Relaxed structures: P42/mnm MgF2(100) on Fm-3m BaS(100)

3 cells of MgF2(100) on 2 of BaS(100), with [010] along [011]; the film is strained by −0.5% and −1.5% in the plane and +1.3% along its normal. The learned potential PET-MAD placed the film on the substrate, for up to three pairs of terminations. DFT then relaxed up to 6 Å on each side of the interface, with the rest of the substrate held and the rest of the film rigid, and the same atoms of each slab alone.

The interface (12 Ba, 48 F, 24 Mg and 12 S atoms), relaxed in r2SCAN+rVV10:
96
Lattice="4.517 0 0 0 9.034 0 0 0 50.4" pbc="T T F"
S 0.002 0.002 7.035
Ba 2.262 2.259 7.029
S 0.002 4.519 7.035
Ba 2.262 6.776 7.029
Ba 0.004 0.004 10.169
S 2.26 2.264 10.161
Ba 0.004 4.521 10.169
S 2.26 6.781 10.161
S 0 0 13.377
Ba 2.259 2.259 13.377
S 0 4.517 13.377
Ba 2.259 6.775 13.377
Ba 0 0 16.571
S 2.259 2.259 16.571
Ba 0 4.517 16.571
S 2.259 6.775 16.571
S 0 4.518 19.689
S 4.514 0.002 19.815
Ba 2.25 2.242 19.79
Ba 2.251 6.794 19.789
Ba 4.455 4.52 22.783
S 2.277 2.322 23.045
S 2.277 6.718 23.04
Ba 4.494 0.001 23.067
F 0.577 4.519 25.227
F 0.513 1.357 25.341
F 0.513 7.677 25.34
Mg 1.516 2.951 25.88
Mg 1.516 6.083 25.885
Mg 1.471 0 26.287
F 2.59 4.518 26.676
F 2.577 1.511 26.818
F 2.58 7.525 26.819
F 0.295 2.993 27.496
F 0.293 6.043 27.497
F 0.255 0.001 27.712
Mg 3.817 4.517 28.27
Mg 3.787 1.542 28.39
Mg 3.787 7.494 28.392
F 2.789 0.001 29.21
F 2.825 3.042 29.199
F 2.826 5.993 29.201
F 0.571 4.518 29.81
F 0.56 1.52 29.861
F 0.559 7.516 29.863
Mg 1.517 0.001 30.703
Mg 1.517 3.013 30.703
Mg 1.517 6.024 30.703
F 2.43 1.504 31.601
F 2.43 4.515 31.601
F 2.43 7.527 31.601
F 0.17 0.002 32.127
F 0.17 3.014 32.127
F 0.17 6.025 32.127
Mg 3.776 1.51 33.025
Mg 3.776 4.521 33.025
Mg 3.776 7.533 33.025
F 2.863 0.006 33.925
F 2.863 3.018 33.925
F 2.863 6.029 33.925
F 0.606 1.509 34.448
F 0.606 4.52 34.448
F 0.606 7.532 34.448
Mg 1.517 0.001 35.349
Mg 1.517 3.013 35.349
Mg 1.517 6.024 35.349
F 2.43 1.504 36.247
F 2.43 4.515 36.247
F 2.43 7.527 36.247
F 0.17 0.002 36.773
F 0.17 3.014 36.773
F 0.17 6.025 36.773
Mg 3.776 1.51 37.671
Mg 3.776 4.521 37.671
Mg 3.776 7.533 37.671
F 2.844 0.003 38.559
F 2.844 3.014 38.559
F 2.844 6.026 38.559
F 0.579 1.509 39.133
F 0.579 4.52 39.133
F 0.579 7.532 39.133
Mg 1.521 0.003 40.01
Mg 1.521 3.014 40.01
Mg 1.521 6.026 40.01
F 2.487 1.508 40.869
F 2.487 4.52 40.869
F 2.487 7.531 40.869
F 0.285 0.004 41.539
F 0.285 3.015 41.539
F 0.285 6.026 41.539
Mg 3.723 1.508 42.37
Mg 3.723 4.52 42.37
Mg 3.723 7.531 42.37
F 3.094 0.002 43.342
F 3.094 3.013 43.342
F 3.094 6.025 43.342

The strained slab of P42/mnm MgF2(100) alone (48 F and 24 Mg atoms), relaxed in r2SCAN+rVV10:
72
Lattice="4.517 0 0 0 9.034 0 0 0 32" pbc="T T F"
F 0.815 1.507 6.863
F 0.814 4.518 6.864
F 0.815 7.53 6.863
Mg 1.458 0.001 7.815
Mg 1.457 3.013 7.816
Mg 1.457 6.024 7.815
F 2.538 1.507 8.646
F 2.538 4.518 8.646
F 2.538 7.53 8.645
F 0.225 0.001 9.317
F 0.225 3.013 9.318
F 0.225 6.024 9.318
Mg 3.775 1.507 10.17
Mg 3.775 4.518 10.17
Mg 3.775 7.53 10.17
F 2.832 0.001 11.051
F 2.832 3.013 11.051
F 2.832 6.024 11.051
F 0.575 1.508 11.633
F 0.575 4.519 11.633
F 0.575 7.53 11.633
Mg 1.51 0.002 12.516
Mg 1.51 3.013 12.516
Mg 1.51 6.025 12.516
F 2.422 1.504 13.414
F 2.422 4.516 13.414
F 2.422 7.527 13.414
F 0.162 0.003 13.939
F 0.162 3.014 13.939
F 0.162 6.026 13.939
Mg 3.768 1.51 14.838
Mg 3.768 4.522 14.838
Mg 3.768 7.533 14.838
F 2.856 0.007 15.737
F 2.856 3.018 15.737
F 2.856 6.029 15.737
F 0.598 1.51 16.261
F 0.598 4.521 16.261
F 0.598 7.532 16.261
Mg 1.51 0.002 17.162
Mg 1.51 3.013 17.162
Mg 1.51 6.025 17.162
F 2.422 1.504 18.06
F 2.422 4.516 18.06
F 2.422 7.527 18.06
F 0.162 0.003 18.585
F 0.162 3.014 18.585
F 0.162 6.026 18.585
Mg 3.768 1.51 19.484
Mg 3.768 4.522 19.484
Mg 3.768 7.533 19.484
F 2.837 0.004 20.371
F 2.837 3.015 20.371
F 2.837 6.026 20.371
F 0.571 1.509 20.946
F 0.571 4.521 20.946
F 0.571 7.532 20.946
Mg 1.513 0.004 21.822
Mg 1.513 3.015 21.822
Mg 1.513 6.026 21.822
F 2.479 1.509 22.682
F 2.479 4.52 22.682
F 2.479 7.532 22.682
F 0.278 0.004 23.351
F 0.278 3.016 23.351
F 0.278 6.027 23.351
Mg 3.715 1.509 24.183
Mg 3.715 4.52 24.183
Mg 3.715 7.532 24.183
F 3.086 0.003 25.155
F 3.086 3.014 25.155
F 3.086 6.025 25.155
